Relaxed crystal structures

Ca2Au2O3 (P4/mmm), relaxed in r2SCAN:
{"group": "P4/mmm", "cell": {"a": 3.327, "c": 9.709}, "sites": [["Ca", "2g", 0, 0, 0.2416], ["Au", "1c", 0.5, 0.5, 0], ["Au", "1d", 0.5, 0.5, 0.5], ["O", "1a", 0, 0, 0], ["O", "2h", 0.5, 0.5, 0.2896]]}

Ca2Au2O3 (Pmma), relaxed in r2SCAN:
{"group": "Pmma", "cell": {"a": 6.742, "b": 9.715, "c": 3.358}, "sites": [["Au", "2a", 0, 0, 0], ["Au", "2b", 0, 0.5, 0], ["O", "2e", 0.25, 0, 0.3277], ["O", "4g", 0, 0.2904, 0], ["Ca", "4k", 0.25, 0.2407, 0.4932]]}

Ca2Au2O3 (C2/m), relaxed in r2SCAN:
{"group": "C2/m", "cell": {"a": 17.177, "b": 3.513, "c": 9.903, "beta": 120.77}, "sites": [["O", "4i", 0.3954, 0, 0.7465], ["O", "4i", 0.3314, 0, -0.0076], ["O", "4i", 0.3095, 0, 0.2858], ["Ca", "4i", 0.84, 0, 0.8171], ["Ca", "4i", 0.8293, 0, 0.1697], ["Au", "4i", 0.4693, 0, 0.1273], ["Au", "4i", 0.3536, 0, 0.5152]]}

Ca5Au2O8 (P-1), no spin, relaxed in r2SCAN:
{"group": "P-1", "cell": {"a": 5.72, "b": 3.615, "c": 10.986, "alpha": 81.23, "beta": 76.36, "gamma": 83.01}, "sites": [["Au", "1a", 0, 0, 0], ["Au", "1f", 0.5, 0, 0.5], ["Ca", "1g", 0, 0.5, 0.5], ["Ca", "2i", 0.5046, 0.7483, 0.2033], ["Ca", "2i", 0.9708, 0.235, 0.2525], ["O", "2i", 0.1543, 0.7661, 0.1443], ["O", "2i", 0.7212, 0.2372, 0.1229], ["O", "2i", 0.2512, 0.0399, 0.3884], ["O", "2i", 0.7431, 0.728, 0.3681]]}

Ca2Au2O3 (Cmme), relaxed in r2SCAN:
{"group": "Cmme", "cell": {"a": 6.431, "b": 6.648, "c": 10.682}, "sites": [["Ca", "8n", 0.2419, 0.25, 0.2355], ["Au", "4c", 0, 0, 0], ["Au", "4d", 0, 0, 0.5], ["O", "4g", 0, 0.25, 0.3951], ["O", "8m", 0, 0.0088, 0.8096]]}

Ca2Au2O3 (Cmcm), relaxed in r2SCAN:
{"group": "Cmcm", "cell": {"a": 6.396, "b": 10.567, "c": 6.729}, "sites": [["Au", "4a", 0, 0, 0], ["Au", "4b", 0, 0.5, 0], ["O", "8f", 0, 0.1943, -0.0078], ["O", "4c", 0, 0.401, 0.25], ["Ca", "8g", 0.2458, 0.2508, 0.25]]}

CaAuO2 (Pmmm), no spin, relaxed in r2SCAN:
{"group": "Pmmm", "cell": {"a": 3.198, "b": 3.229, "c": 11.278}, "sites": [["Au", "1a", 0, 0, 0], ["Au", "1c", 0, 0, 0.5], ["O", "2q", 0, 0, 0.1802], ["O", "2s", 0.5, 0, 0.388], ["Ca", "2t", 0.5, 0.5, 0.228]]}

Ca2Au2O3 (Pmm2), relaxed in r2SCAN:
{"group": "Pmm2", "cell": {"a": 3.27, "b": 3.299, "c": 96.781}, "sites": [["O", "1a", 0, 0, 0.0208], ["Ca", "1d", 0.5, 0.5, 0.0262], ["O", "1c", 0.5, 0, 0.0444], ["Au", "1a", 0, 0, 0.0573], ["O", "1c", 0.5, 0, 0.0702], ["Ca", "1d", 0.5, 0.5, 0.0885], ["O", "1a", 0, 0, 0.0937], ["Au", "1a", 0, 0, 0.1147], ["O", "1a", 0, 0, 0.1356], ["Ca", "1d", 0.5, 0.5, 0.1408], ["O", "1c", 0.5, 0, 0.1592], ["Au", "1a", 0, 0, 0.172], ["O", "1c", 0.5, 0, 0.1849], ["Ca", "1d", 0.5, 0.5, 0.2032], ["O", "1a", 0, 0, 0.2084], ["Au", "1a", 0, 0, 0.2294], ["O", "1a", 0, 0, 0.2504], ["Ca", "1d", 0.5, 0.5, 0.2556], ["O", "1c", 0.5, 0, 0.2739], ["Au", "1a", 0, 0, 0.2868], ["O", "1c", 0.5, 0, 0.2996], ["Ca", "1d", 0.5, 0.5, 0.3179], ["O", "1a", 0, 0, 0.3231], ["Au", "1a", 0, 0, 0.3441], ["O", "1a", 0, 0, 0.3651], ["Ca", "1d", 0.5, 0.5, 0.3703], ["O", "1c", 0.5, 0, 0.3886], ["Au", "1a", 0, 0, 0.4015], ["O", "1c", 0.5, 0, 0.4143], ["Ca", "1d", 0.5, 0.5, 0.4327], ["O", "1a", 0, 0, 0.4378], ["Au", "1a", 0, 0, 0.4588], ["O", "1a", 0, 0, 0.4797], ["Ca", "1d", 0.5, 0.5, 0.4851], ["O", "1c", 0.5, 0, 0.5034], ["Au", "1a", 0, 0, 0.5163], ["O", "1c", 0.5, 0, 0.5295], ["Ca", "1d", 0.5, 0.5, 0.5463], ["O", "1a", 0, 0, 0.5535], ["Au", "1a", 0, 0, 0.5739], ["O", "1a", 0, 0, 0.5959], ["Ca", "1d", 0.5, 0.5, 0.5951], ["O", "1d", 0.5, 0.5, 0.6197], ["Ca", "1a", 0, 0, 0.6209], ["O", "1a", 0, 0, 0.6452], ["Ca", "1d", 0.5, 0.5, 0.6462], ["O", "1d", 0.5, 0.5, 0.6705], ["Ca", "1a", 0, 0, 0.6715], ["O", "1a", 0, 0, 0.6958], ["Ca", "1d", 0.5, 0.5, 0.6968], ["O", "1d", 0.5, 0.5, 0.7212], ["Ca", "1a", 0, 0, 0.7221], ["O", "1a", 0, 0, 0.7465], ["Ca", "1d", 0.5, 0.5, 0.7475], ["O", "1d", 0.5, 0.5, 0.7718], ["Ca", "1a", 0, 0, 0.7728], ["O", "1a", 0, 0, 0.7973], ["Ca", "1d", 0.5, 0.5, 0.798], ["O", "1d", 0.5, 0.5, 0.8218], ["Ca", "1a", 0, 0, 0.8241], ["Au", "1d", 0.5, 0.5, 0.8486], ["Au", "1a", 0, 0, 0.8647], ["Au", "1d", 0.5, 0.5, 0.8817], ["Au", "1a", 0, 0, 0.8984], ["Au", "1d", 0.5, 0.5, 0.9154], ["Au", "1a", 0, 0, 0.9322], ["Au", "1d", 0.5, 0.5, 0.949], ["Au", "1a", 0, 0, 0.9661], ["Au", "1d", 0.5, 0.5, 0.9823], ["Au", "1a", 0, 0, 0.9989]]}

Ca2AuO3 (Pmmm), no spin, relaxed in r2SCAN:
{"group": "Pmmm", "cell": {"a": 3.228, "b": 3.264, "c": 16.614}, "sites": [["Au", "1a", 0, 0, 0], ["O", "2q", 0, 0, 0.1229], ["Ca", "2t", 0.5, 0.5, 0.1457], ["O", "2t", 0.5, 0.5, 0.2772], ["Ca", "2q", 0, 0, 0.3171], ["O", "2r", 0, 0.5, 0.4246], ["Au", "1h", 0.5, 0.5, 0.5]]}

Ca2Ag2O3 (Cmme), no spin, relaxed in r2SCAN:
{"group": "Cmme", "cell": {"a": 6.329, "b": 6.553, "c": 11.116}, "sites": [["Ca", "8n", 0.24, 0.25, 0.2361], ["Ag", "4c", 0, 0, 0], ["Ag", "4d", 0, 0, 0.5], ["O", "4g", 0, 0.25, 0.3911], ["O", "8m", 0, 0.0088, 0.8142]]}

Ca2Ag2O3 (Pmm2), no spin, relaxed in r2SCAN:
{"group": "Pmm2", "cell": {"a": 3.257, "b": 3.283, "c": 97.464}, "sites": [["O", "1a", 0, 0, 0.021], ["Ca", "1d", 0.5, 0.5, 0.0274], ["O", "1c", 0.5, 0, 0.0451], ["Ag", "1a", 0, 0, 0.0581], ["O", "1c", 0.5, 0, 0.071], ["Ca", "1d", 0.5, 0.5, 0.0888], ["O", "1a", 0, 0, 0.095], ["Ag", "1a", 0, 0, 0.116], ["O", "1a", 0, 0, 0.137], ["Ca", "1d", 0.5, 0.5, 0.1431], ["O", "1c", 0.5, 0, 0.1609], ["Ag", "1a", 0, 0, 0.1739], ["O", "1c", 0.5, 0, 0.1868], ["Ca", "1d", 0.5, 0.5, 0.2046], ["O", "1a", 0, 0, 0.2107], ["Ag", "1a", 0, 0, 0.2317], ["O", "1a", 0, 0, 0.2527], ["Ca", "1d", 0.5, 0.5, 0.2589], ["O", "1c", 0.5, 0, 0.2767], ["Ag", "1a", 0, 0, 0.2896], ["O", "1c", 0.5, 0, 0.3026], ["Ca", "1d", 0.5, 0.5, 0.3204], ["O", "1a", 0, 0, 0.3265], ["Ag", "1a", 0, 0, 0.3475], ["O", "1a", 0, 0, 0.3685], ["Ca", "1d", 0.5, 0.5, 0.3746], ["O", "1c", 0.5, 0, 0.3924], ["Ag", "1a", 0, 0, 0.4054], ["O", "1c", 0.5, 0, 0.4183], ["Ca", "1d", 0.5, 0.5, 0.4362], ["O", "1a", 0, 0, 0.4422], ["Ag", "1a", 0, 0, 0.4632], ["O", "1a", 0, 0, 0.484], ["Ca", "1d", 0.5, 0.5, 0.4907], ["O", "1c", 0.5, 0, 0.5082], ["Ag", "1a", 0, 0, 0.5212], ["O", "1c", 0.5, 0, 0.534], ["Ca", "1d", 0.5, 0.5, 0.5524], ["O", "1a", 0, 0, 0.5574], ["O", "1d", 0.5, 0.5, 0.5827], ["Ca", "1a", 0, 0, 0.5806], ["O", "1a", 0, 0, 0.608], ["Ca", "1d", 0.5, 0.5, 0.6066], ["O", "1d", 0.5, 0.5, 0.6333], ["Ca", "1a", 0, 0, 0.632], ["O", "1a", 0, 0, 0.6587], ["Ca", "1d", 0.5, 0.5, 0.6573], ["O", "1d", 0.5, 0.5, 0.684], ["Ca", "1a", 0, 0, 0.6826], ["O", "1a", 0, 0, 0.7093], ["Ca", "1d", 0.5, 0.5, 0.708], ["O", "1d", 0.5, 0.5, 0.7347], ["Ca", "1a", 0, 0, 0.7333], ["O", "1a", 0, 0, 0.76], ["Ca", "1d", 0.5, 0.5, 0.7587], ["O", "1d", 0.5, 0.5, 0.7855], ["Ca", "1a", 0, 0, 0.784], ["O", "1a", 0, 0, 0.8098], ["Ca", "1d", 0.5, 0.5, 0.8094], ["Ag", "1a", 0, 0, 0.8339], ["Ag", "1d", 0.5, 0.5, 0.8502], ["Ag", "1a", 0, 0, 0.8668], ["Ag", "1d", 0.5, 0.5, 0.8835], ["Ag", "1a", 0, 0, 0.9001], ["Ag", "1d", 0.5, 0.5, 0.9166], ["Ag", "1a", 0, 0, 0.9332], ["Ag", "1d", 0.5, 0.5, 0.9498], ["Ag", "1a", 0, 0, 0.9667], ["Ag", "1d", 0.5, 0.5, 0.9829], ["Ag", "1a", 0, 0, 0.9993]]}

Ca2Au2O3 (Ibam), relaxed in r2SCAN:
{"group": "Ibam", "cell": {"a": 10.743, "b": 12.819, "c": 6.66}, "sites": [["Ca", "8j", 0.2218, 0.0041, 0], ["Ca", "8j", 0.2372, 0.7455, 0], ["Au", "8g", 0, 0.1317, 0.25], ["Au", "8g", 0, 0.3837, 0.25], ["O", "8j", 0.1036, 0.6115, 0], ["O", "16k", 0.1896, 0.1287, 0.2572]]}
